Relaxed structures: AgGaSe2O8

One point defect at a time was put into AgGaSe2O8: O vacancy (site 1 of 3); Ga vacancy; Ag-on-Ga antisite. The perfect cell has 48 atoms. Its lattice was held, and the atoms relaxed.

AgGaSe2O8 (C2/m), relaxed in PBEsol:
{"group": "C2/m", "cell": {"a": 8.212, "b": 5.416, "c": 7.277, "beta": 90.08}, "sites": [["Ag", "2a", 0, 0, 0], ["Ga", "2c", 0, 0, 0.5], ["O", "4i", 0.231, 0.5, 0.9155], ["O", "4i", 0.2347, 0, 0.4683], ["O", "8j", 0.0221, 0.251, 0.6996], ["Se", "4i", 0.1444, 0.5, 0.7149]]}

AgGaSe2O8 (C2/m), relaxed in r2SCAN+D3(BJ)-ATM:
{"group": "C2/m", "cell": {"a": 8.083, "b": 5.397, "c": 7.188, "beta": 93.75}, "sites": [["Ag", "2a", 0, 0, 0], ["Ga", "2c", 0, 0, 0.5], ["O", "4i", 0.2056, 0.5, 0.0789], ["O", "4i", 0.238, 0, 0.534], ["O", "8j", 0.0092, 0.2516, 0.2989], ["Se", "4i", 0.1302, 0.5, 0.2806]]}

A neutral O vacancy (site 1 of 3) in AgGaSe2O8 (C2/m), 48-atom cell, relaxed in r2SCAN:
47
Lattice="-0.0863 5.4018 -7.2675 -0.0863 -5.4018 -7.2675 -8.1376 -5.4018 -0.256" pbc="T T T"
O -4.295 -4.07 -12.47
O -4.347 -1.35 -12.484
O -0.224 -1.327 -12.283
O -0.224 1.327 -12.283
O -2.244 -2.671 -11.206
Ga -4.183 -2.768 -11.068
O -6.124 -2.88 -10.855
Ga -0.407 0 -10.867
O -2.253 0 -10.756
O -8.148 -6.698 -9.721
O -8.148 -4.106 -9.721
Se -7.158 -8.05 -9.574
Se -7.158 -2.754 -9.574
O -4.189 -1.361 -9.603
O -3.991 -4.062 -9.544
Se -3.001 -5.402 -9.397
Se -3.247 0 -9.427
O -6.536 -8.042 -8.092
O -6.536 -2.762 -8.092
O -2.27 -5.402 -7.966
O -2.5 0 -8.002
Ag -7.976 0 -7.554
Ag -4.21 -2.509 -7.329
Ag -0.125 0 -7.251
Ag -4.21 2.509 -7.329
O -5.686 0 -6.888
O -5.908 -5.402 -6.834
O -1.767 -2.762 -6.705
O -1.767 2.762 -6.705
Se -5.224 -5.402 -5.379
Se -5.324 0 -5.277
O -4.261 -4.052 -5.216
Se -1.133 -2.722 -5.23
O -4.208 -1.332 -5.203
Se -1.133 2.722 -5.23
O -0.148 -1.381 -5.097
O -0.148 1.381 -5.097
O -6.253 -5.402 -4.075
Ga -8.159 -5.402 -3.913
O -2.158 -2.731 -3.938
Ga -4.097 -2.634 -3.8
O -6.038 -2.521 -3.587
O -1.92 0 -3.457
O -8.021 -6.799 -2.484
O -8.021 -4.004 -2.484
O -4.103 -4.041 -2.336
O -3.904 -1.34 -2.277

A neutral O vacancy (site 1 of 3) in AgGaSe2O8 (C2/m), 48-atom cell, relaxed in PBEsol:
47
Lattice="0.0758 5.4163 -7.2766 0.0758 -5.4163 -7.2766 -8.212 -5.4163 -0.074" pbc="T T T"
O -4.11 -4.079 -12.395
O -4.17 -1.359 -12.402
O -0.011 -1.326 -12.298
O -0.011 1.326 -12.298
O -2.022 -2.678 -11.142
Ga -3.972 -2.777 -10.982
Ga -0.182 0 -10.871
O -5.924 -2.917 -10.758
O -2.038 0 -10.734
O -7.952 -6.705 -9.54
O -7.952 -4.128 -9.54
O -3.737 -4.072 -9.462
O -3.96 -1.372 -9.504
Se -6.941 -8.067 -9.446
Se -2.724 -5.416 -9.364
Se -6.941 -2.766 -9.446
Se -2.999 0 -9.367
O -6.273 -8.071 -7.971
O -1.927 -5.416 -7.953
O -6.273 -2.762 -7.971
O -2.215 0 -7.945
Ag -7.894 0 -7.396
Ag 0.032 0 -7.267
Ag -4.097 -2.432 -7.22
Ag -4.097 2.432 -7.22
O -5.714 0 -6.759
O -5.954 -5.416 -6.703
O -1.809 -2.785 -6.661
O -1.809 2.785 -6.661
Se -5.226 -5.416 -5.255
Se -1.109 -2.732 -5.203
Se -1.109 2.732 -5.203
O -4.246 -4.057 -5.125
O -0.106 -1.379 -5.133
O -4.185 -1.337 -5.118
Se -5.318 0 -5.142
O -0.106 1.379 -5.133
O -6.235 -5.416 -3.919
O -2.098 -2.738 -3.866
Ga -8.151 -5.416 -3.757
Ga -4.048 -2.64 -3.705
O -6 -2.499 -3.482
O -1.847 0 -3.462
O -7.987 -6.82 -2.327
O -7.987 -4.013 -2.327
O -4.035 -4.044 -2.228
O -3.813 -1.344 -2.185

A neutral O vacancy (site 1 of 3) in AgGaSe2O8 (C2/m), 48-atom cell, relaxed in r2SCAN+D3(BJ)-ATM:
47
Lattice="-0.1654 5.3973 -7.1863 -0.1654 -5.3973 -7.1863 -8.0755 -5.3973 -0.3425" pbc="T T T"
O -4.365 -4.067 -12.39
O -4.407 -1.35 -12.41
O -0.315 -1.325 -12.163
O -0.315 1.325 -12.163
O -2.335 -2.67 -11.096
Ga -4.272 -2.764 -10.991
O -6.21 -2.869 -10.808
Ga -0.517 0 -10.751
O -2.362 0 -10.675
O -8.227 -6.693 -9.686
O -8.227 -4.102 -9.686
Se -7.243 -8.046 -9.525
O -4.114 -4.057 -9.464
Se -7.243 -2.749 -9.525
O -4.298 -1.36 -9.53
Se -3.128 -5.397 -9.302
Se -3.357 0 -9.346
O -6.625 -8.034 -8.043
O -6.625 -2.76 -8.043
O -2.42 -5.397 -7.862
O -2.607 0 -7.924
Ag -7.991 0 -7.557
Ag -4.247 -2.537 -7.302
Ag -4.247 2.537 -7.302
Ag -0.201 0 -7.166
O -5.872 -5.397 -6.855
O -5.676 0 -6.893
O -1.765 -2.755 -6.676
O -1.765 2.755 -6.676
Se -5.201 -5.397 -5.395
Se -5.316 0 -5.284
O -4.241 -4.047 -5.224
Se -1.141 -2.718 -5.198
O -4.2 -1.33 -5.204
Se -1.141 2.718 -5.198
O -0.159 -1.378 -5.05
O -0.159 1.378 -5.05
O -6.232 -5.397 -4.093
Ga -8.137 -5.397 -3.952
O -2.17 -2.727 -3.909
Ga -4.106 -2.634 -3.805
O -6.045 -2.528 -3.621
O -1.96 0 -3.437
O -8.024 -6.789 -2.521
O -8.024 -4.005 -2.521
O -4.133 -4.037 -2.344
O -3.949 -1.341 -2.278

A neutral Ga vacancy in AgGaSe2O8 (C2/m), 48-atom cell, spin-polarized, relaxed in r2SCAN:
{"group": "P-1", "cell": {"a": 9.056, "b": 9.056, "c": 9.771, "alpha": 107.51, "beta": 111.02, "gamma": 106.76}, "sites": [["Ag", "2i", 0.2166, 0.2229, 0.0161], ["Ag", "2i", 0.2572, 0.2521, 0.4931], ["Ga", "1c", 0, 0.5, 0], ["Ga", "1d", 0.5, 0, 0], ["Ga", "1g", 0, 0.5, 0.5], ["O", "2i", 0.0032, 0.7463, 0.5601], ["O", "2i", 0.0557, 0.7347, 0.0169], ["O", "2i", 0.122, 0.5764, 0.7289], ["O", "2i", 0.1501, 0.0527, 0.2225], ["O", "2i", 0.1505, 0.6038, 0.2327], ["O", "2i", 0.1544, 0.0934, 0.7613], ["O", "2i", 0.2098, 0.4853, 0.9662], ["O", "2i", 0.2163, 0.9783, 0.5133], ["O", "2i", 0.2288, 0.5602, 0.5016], ["O", "2i", 0.3017, 0.0061, 0.041], ["O", "2i", 0.3051, 0.3886, 0.2796], ["O", "2i", 0.3454, 0.9036, 0.7682], ["O", "2i", 0.3611, 0.4378, 0.7717], ["O", "2i", 0.3904, 0.9118, 0.2881], ["O", "2i", 0.4506, 0.7584, 0.9831], ["O", "2i", 0.4901, 0.7355, 0.4672], ["Se", "2i", 0.1876, 0.9406, 0.655], ["Se", "2i", 0.236, 0.9277, 0.1596], ["Se", "2i", 0.288, 0.5609, 0.8574], ["Se", "2i", 0.2945, 0.5695, 0.3636]]}

A neutral Ga vacancy in AgGaSe2O8 (C2/m), 48-atom cell, spin-polarized, relaxed in PBEsol:
{"group": "P-1", "cell": {"a": 9.071, "b": 9.071, "c": 9.838, "alpha": 109.13, "beta": 109.25, "gamma": 106.68}, "sites": [["Ag", "2i", 0.2503, 0.2435, 0.0031], ["Ag", "2i", 0.2808, 0.2899, 0.486], ["Ga", "1c", 0, 0.5, 0], ["Ga", "1f", 0.5, 0, 0.5], ["Ga", "1g", 0, 0.5, 0.5], ["O", "2i", 0.0163, 0.2944, 0.5403], ["O", "2i", 0.0613, 0.7263, 0.9979], ["O", "2i", 0.0679, 0.1467, 0.7424], ["O", "2i", 0.0796, 0.6198, 0.2287], ["O", "2i", 0.1039, 0.6488, 0.7306], ["O", "2i", 0.1201, 0.2041, 0.233], ["O", "2i", 0.2314, 0.9858, 0.9576], ["O", "2i", 0.2393, 0.5558, 0.5232], ["O", "2i", 0.2457, 0.5053, 0.0651], ["O", "2i", 0.2571, 0.9477, 0.4783], ["O", "2i", 0.4014, 0.3412, 0.7313], ["O", "2i", 0.4028, 0.8465, 0.2709], ["O", "2i", 0.4108, 0.8909, 0.7863], ["O", "2i", 0.4404, 0.344, 0.2597], ["O", "2i", 0.477, 0.723, 0.0196], ["O", "2i", 0.4876, 0.1962, 0.4518], ["Se", "2i", 0.0596, 0.7818, 0.3496], ["Se", "2i", 0.0671, 0.7903, 0.8564], ["Se", "2i", 0.4316, 0.7395, 0.6666], ["Se", "2i", 0.4397, 0.6913, 0.16]]}

A neutral Ga vacancy in AgGaSe2O8 (C2/m), 48-atom cell, spin-polarized, relaxed in r2SCAN+D3(BJ)-ATM:
{"group": "P-1", "cell": {"a": 8.989, "b": 8.989, "c": 9.719, "alpha": 106.86, "beta": 112.14, "gamma": 106.2}, "sites": [["Ag", "2i", 0.2238, 0.2278, 0.0133], ["Ag", "2i", 0.2566, 0.2523, 0.4922], ["Ga", "1c", 0, 0.5, 0], ["Ga", "1d", 0.5, 0, 0], ["Ga", "1g", 0, 0.5, 0.5], ["O", "2i", 0.0032, 0.7465, 0.5521], ["O", "2i", 0.0546, 0.731, 0.0082], ["O", "2i", 0.1241, 0.5771, 0.7311], ["O", "2i", 0.1385, 0.0474, 0.2093], ["O", "2i", 0.15, 0.6068, 0.2357], ["O", "2i", 0.1536, 0.0934, 0.7539], ["O", "2i", 0.212, 0.4825, 0.9708], ["O", "2i", 0.2187, 0.9799, 0.5083], ["O", "2i", 0.2302, 0.552, 0.5024], ["O", "2i", 0.2988, 0.0075, 0.0356], ["O", "2i", 0.3125, 0.3916, 0.2816], ["O", "2i", 0.3466, 0.9002, 0.7653], ["O", "2i", 0.3722, 0.4429, 0.7848], ["O", "2i", 0.3889, 0.913, 0.2867], ["O", "2i", 0.452, 0.7614, 0.9926], ["O", "2i", 0.4925, 0.7381, 0.4748], ["Se", "2i", 0.1883, 0.9406, 0.6497], ["Se", "2i", 0.2305, 0.9262, 0.1528], ["Se", "2i", 0.293, 0.5624, 0.8645], ["Se", "2i", 0.2972, 0.5695, 0.3665]]}

A neutral Ag-on-Ga antisite in AgGaSe2O8 (C2/m), 48-atom cell, spin-polarized, relaxed in r2SCAN:
{"group": "C2/m", "cell": {"a": 14.536, "b": 10.804, "c": 10.676, "beta": 130.37}, "sites": [["Ag", "2b", 0, 0.5, 0], ["Ag", "4h", 0, 0.2575, 0.5], ["Ag", "4i", 0.249, 0.5, 0.9947], ["Ga", "2a", 0, 0, 0], ["Ga", "4f", 0.25, 0.25, 0.5], ["O", "4i", 0.0579, 0.5, 0.7085], ["O", "4i", 0.0675, 0, 0.7134], ["O", "4i", 0.0979, 0, 0.235], ["O", "4i", 0.1178, 0.5, 0.2568], ["O", "8j", 0.111, 0.1222, 0.0187], ["O", "8j", 0.1287, 0.3688, 0.0208], ["O", "8j", 0.1397, 0.1253, 0.4817], ["O", "8j", 0.1483, 0.375, 0.4948], ["O", "8j", 0.1511, 0.2526, 0.262], ["O", "8j", 0.1737, 0.2662, 0.7718], ["Se", "4i", 0.0712, 0, 0.3636], ["Se", "4i", 0.0818, 0.5, 0.3739], ["Se", "8j", 0.1851, 0.2451, 0.1411]]}

A neutral Ag-on-Ga antisite in AgGaSe2O8 (C2/m), 48-atom cell, spin-polarized, relaxed in PBEsol:
{"group": "C2/m", "cell": {"a": 14.554, "b": 10.833, "c": 10.965, "beta": 131.5}, "sites": [["Ag", "2b", 0, 0.5, 0], ["Ag", "4h", 0, 0.2367, 0.5], ["Ag", "4i", 0.2476, 0, 0.9966], ["Ga", "2a", 0, 0, 0], ["Ga", "4f", 0.25, 0.25, 0.5], ["O", "4i", 0.1351, 0, 0.2338], ["O", "4i", 0.1362, 0.5, 0.2547], ["O", "4i", 0.155, 0.5, 0.731], ["O", "4i", 0.1612, 0, 0.7286], ["O", "8j", 0.0888, 0.1211, 0.9733], ["O", "8j", 0.0911, 0.2343, 0.7562], ["O", "8j", 0.1038, 0.3683, 0.9708], ["O", "8j", 0.1126, 0.2519, 0.2646], ["O", "8j", 0.157, 0.1256, 0.5145], ["O", "8j", 0.1612, 0.3743, 0.5256], ["Se", "4i", 0.213, 0.5, 0.6456], ["Se", "4i", 0.2146, 0, 0.6373], ["Se", "8j", 0.0392, 0.2451, 0.8503]]}

A neutral Ag-on-Ga antisite in AgGaSe2O8 (C2/m), 48-atom cell, spin-polarized, relaxed in r2SCAN+D3(BJ)-ATM:
{"group": "C2/m", "cell": {"a": 14.376, "b": 10.795, "c": 10.46, "beta": 129.55}, "sites": [["Ag", "2b", 0, 0.5, 0], ["Ag", "4h", 0, 0.2561, 0.5], ["Ag", "4i", 0.2494, 0.5, 0.9946], ["Ga", "2a", 0, 0, 0], ["Ga", "4f", 0.25, 0.25, 0.5], ["O", "4i", 0.0564, 0.5, 0.7011], ["O", "4i", 0.0658, 0, 0.7061], ["O", "4i", 0.0995, 0, 0.2369], ["O", "4i", 0.119, 0.5, 0.2584], ["O", "8j", 0.1096, 0.1223, 0.0134], ["O", "8j", 0.1267, 0.3692, 0.0147], ["O", "8j", 0.1412, 0.1254, 0.487], ["O", "8j", 0.1493, 0.2527, 0.2597], ["O", "8j", 0.1499, 0.375, 0.5002], ["O", "8j", 0.1755, 0.2655, 0.7792], ["Se", "4i", 0.0725, 0, 0.3685], ["Se", "4i", 0.083, 0.5, 0.3789], ["Se", "8j", 0.1837, 0.2454, 0.1361]]}
